Relaxed surfaces of ZnSc15N16 (Im-3m)

Miller indices refer to the conventional cell with roughly a = 9.0 Å. A slab's termination, or an adsorbate's site, needn't be the most stable one. Unless it was free, the lattice is the bulk crystal's, which may come from another functional.

A (100) slab (48 N, 45 Sc and 3 Zn atoms), relaxed in r2SCAN with the first 32 atoms held:
96
Lattice="8.9815 0 0 0 8.9815 0 0 0 26.173" pbc="T T F"
Sc 0 0 11.941
N 2.245 0 11.941
Sc 4.491 0 11.941
N 6.736 0 11.941
N 0 2.245 11.941
N 4.491 2.199 11.941
Sc 2.258 2.258 11.941
Sc 6.723 2.258 11.941
Sc 0 4.491 11.941
N 2.199 4.491 11.941
Zn 4.491 4.491 11.941
N 6.782 4.491 11.941
N 0 6.736 11.941
Sc 2.258 6.723 11.941
Sc 6.723 6.723 11.941
N 4.491 6.782 11.941
N 0 0 14.14
Sc 2.232 0 14.199
N 4.491 0 14.186
Sc 6.749 0 14.199
Sc 0 2.232 14.199
N 2.245 2.245 14.186
N 6.736 2.245 14.186
Sc 4.491 2.258 14.173
N 0 4.491 14.186
Sc 2.258 4.491 14.173
N 4.491 4.491 14.232
Sc 6.723 4.491 14.173
Sc 0 6.749 14.199
N 2.245 6.736 14.186
Sc 4.491 6.723 14.173
N 6.736 6.736 14.186
N 2.291 0 7.495
Sc 4.491 0 7.506
N 6.691 0 7.495
Sc 2.216 2.216 7.481
N 4.491 2.241 7.477
Sc 6.766 2.216 7.481
N 0 2.291 7.495
Sc 0 4.491 7.506
N 2.241 4.491 7.477
Sc 4.491 4.491 7.477
N 6.74 4.491 7.477
N 0 6.691 7.495
N 4.491 6.74 7.477
Sc 2.216 6.766 7.481
Sc 6.766 6.766 7.481
Zn 0 0 7.643
N 4.491 4.491 9.598
Sc 2.233 0 9.699
N 4.491 0 9.67
Sc 6.749 0 9.699
Sc 0 2.233 9.699
N 2.243 2.243 9.67
N 6.739 2.243 9.67
Sc 4.491 2.264 9.7
N 0 4.491 9.67
Sc 2.264 4.491 9.7
Sc 6.718 4.491 9.7
Sc 0 6.749 9.699
N 2.243 6.739 9.67
Sc 4.491 6.718 9.7
N 6.739 6.739 9.67
N 0 0 9.77
Zn 0 0 16.449
N 2.29 0 16.444
Sc 4.491 0 16.421
N 6.691 0 16.444
Sc 2.23 2.23 16.427
Sc 6.751 2.23 16.427
N 0 2.29 16.444
Sc 0 4.491 16.421
Sc 4.491 4.491 16.425
N 0 6.691 16.444
Sc 2.23 6.751 16.427
Sc 6.751 6.751 16.427
N 4.491 2.247 16.454
N 2.247 4.491 16.454
N 6.735 4.491 16.454
N 4.491 6.735 16.454
Sc 2.225 0 18.601
N 4.491 0 18.649
Sc 6.757 0 18.601
Sc 0 2.225 18.601
N 2.24 2.24 18.617
Sc 4.491 2.238 18.619
N 6.742 2.24 18.617
N 0 4.491 18.649
Sc 2.238 4.491 18.619
Sc 6.743 4.491 18.619
N 2.24 6.742 18.617
Sc 4.491 6.743 18.619
N 6.742 6.742 18.617
Sc 0 6.757 18.601
N 0 0 18.719
N 4.491 4.491 18.651
